Relaxed surfaces of Ca3AgSi3 (C2/m)

Miller indices refer to the conventional cell with roughly a = 10.7 Å, b = 4.5 Å, c = 14.2 Å, beta = 110.8°. A slab's termination, or an adsorbate's site, needn't be the most stable one. Unless it was free, the lattice is the bulk crystal's, which may come from another functional.

A (20-1) slab (4 Ag, 12 Ca and 12 Si atoms), relaxed in RPBE:
28
Lattice="4.5285 0 0 2.2643 13.3979 0 0 0 23.8087" pbc="T T F"
Ca 4.529 8.148 7.608
Ca 4.529 12.214 7.676
Ca 2.264 2.918 7.778
Si 2.264 6.073 7.774
Si 4.529 0.851 8.44
Ag 4.529 5.047 8.449
Si 2.264 10.256 8.411
Ag 2.264 7.967 9.832
Si 4.529 2.795 9.937
Si 2.264 12.242 9.85
Ca 2.264 0.832 10.706
Ca 2.264 4.903 10.744
Ca 4.529 10.244 10.656
Si 4.529 7.164 10.938
Si 4.529 5.871 12.871
Ca 2.264 8.132 13.065
Ca 2.264 12.203 13.103
Ca 4.529 2.79 13.153
Si 4.529 10.24 13.872
Si 2.264 0.793 13.959
Ag 2.264 5.068 13.977
Si 2.264 2.779 15.397
Ag 4.529 7.988 15.359
Si 4.529 12.184 15.369
Si 2.264 6.961 16.035
Ca 2.264 10.117 16.031
Ca 4.529 0.82 16.133
Ca 4.529 4.886 16.201

A (20-1) slab with N added as an adsorbate (8 Ag, 24 Ca, 1 N and 24 Si atoms), relaxed in RPBE with the first 28 atoms held:
57
Lattice="9.057 0 0 2.2643 13.3979 0 0 0 23.8087" pbc="T T F"
Ca 4.529 8.148 6.358
Ca 9.057 8.148 6.358
Ca 4.529 12.214 6.426
Ca 9.057 12.214 6.426
Ca 2.264 2.918 6.528
Ca 6.793 2.918 6.528
Si 2.264 6.073 6.524
Si 6.793 6.073 6.524
Si 4.529 0.851 7.19
Si 9.057 0.851 7.19
Ag 4.529 5.047 7.199
Ag 9.057 5.047 7.199
Si 2.264 10.256 7.161
Si 6.793 10.256 7.161
Ag 2.264 7.967 8.582
Ag 6.793 7.967 8.582
Si 2.264 12.242 8.6
Si 6.793 12.242 8.6
Si 4.529 2.795 8.687
Si 9.057 2.795 8.687
Ca 4.529 10.244 9.406
Ca 9.057 10.244 9.406
Ca 2.264 0.832 9.456
Ca 6.793 0.832 9.456
Ca 2.264 4.903 9.494
Ca 6.793 4.903 9.494
Si 4.529 7.164 9.688
Si 9.057 7.164 9.688
Si 4.546 5.895 11.671
Si 9.041 5.894 11.67
Ca 2.265 8.137 11.757
Ca 6.794 8.116 11.791
Ca 2.259 12.192 11.817
Ca 6.8 12.171 11.825
Ca 4.568 2.791 11.915
Ca 9.021 2.795 11.914
Si 2.264 0.746 12.629
Si 4.521 10.22 12.576
Si 9.065 10.227 12.58
Si 6.797 0.781 12.716
Ag 2.266 4.967 12.66
Ag 6.794 5.042 12.795
Ag 4.563 7.966 14.028
Ag 9.025 7.966 14.032
Si 2.266 2.682 14.062
Si 4.534 12.169 14.063
Si 9.052 12.161 14.092
Si 6.796 2.745 14.175
Ca 2.268 10.195 14.721
Si 6.793 6.929 14.847
Si 2.267 7.085 14.815
Ca 6.791 10.093 14.76
Ca 4.522 0.779 14.869
Ca 9.066 0.784 14.861
Ca 4.429 4.85 15.104
Ca 9.157 4.854 15.106
N 2.265 5.611 15.596

A (20-1) slab with N added as an adsorbate (8 Ag, 24 Ca, 1 N and 24 Si atoms), relaxed in RPBE with the first 28 atoms held:
57
Lattice="9.057 0 0 2.2643 13.3979 0 0 0 23.8087" pbc="T T F"
Ca 4.529 8.148 6.358
Ca 9.057 8.148 6.358
Ca 4.529 12.214 6.426
Ca 9.057 12.214 6.426
Ca 2.264 2.918 6.528
Ca 6.793 2.918 6.528
Si 2.264 6.073 6.524
Si 6.793 6.073 6.524
Si 4.529 0.851 7.19
Si 9.057 0.851 7.19
Ag 4.529 5.047 7.199
Ag 9.057 5.047 7.199
Si 2.264 10.256 7.161
Si 6.793 10.256 7.161
Ag 2.264 7.967 8.582
Ag 6.793 7.967 8.582
Si 2.264 12.242 8.6
Si 6.793 12.242 8.6
Si 4.529 2.795 8.687
Si 9.057 2.795 8.687
Ca 4.529 10.244 9.406
Ca 9.057 10.244 9.406
Ca 2.264 0.832 9.456
Ca 6.793 0.832 9.456
Ca 2.264 4.903 9.494
Ca 6.793 4.903 9.494
Si 4.529 7.164 9.688
Si 9.057 7.164 9.688
Si 4.544 5.899 11.631
Si 9.052 5.885 11.63
Ca 6.797 8.129 11.821
Ca 2.26 8.163 11.788
Ca 6.779 12.201 11.849
Ca 4.493 2.803 11.896
Ca 9.011 2.795 11.888
Ca 2.256 12.226 11.875
Si 9.047 10.239 12.619
Si 4.522 10.251 12.638
Si 2.288 0.763 12.671
Si 6.783 0.793 12.703
Ag 2.254 5.117 12.723
Ag 6.827 5.074 12.753
Si 2.317 2.847 14.047
Si 6.671 2.773 14.119
Ag 4.537 8.032 14.113
Ag 9.055 7.965 14.111
Si 4.526 12.181 14.136
Si 9.049 12.184 14.103
Si 2.277 6.973 14.711
Si 6.793 6.98 14.803
Ca 2.244 10.115 14.788
Ca 6.809 10.116 14.793
Ca 4.545 0.758 14.871
Ca 4.567 4.954 14.937
Ca 9.043 0.914 14.997
Ca 9.089 4.809 15.129
N 1.168 2.818 15.303
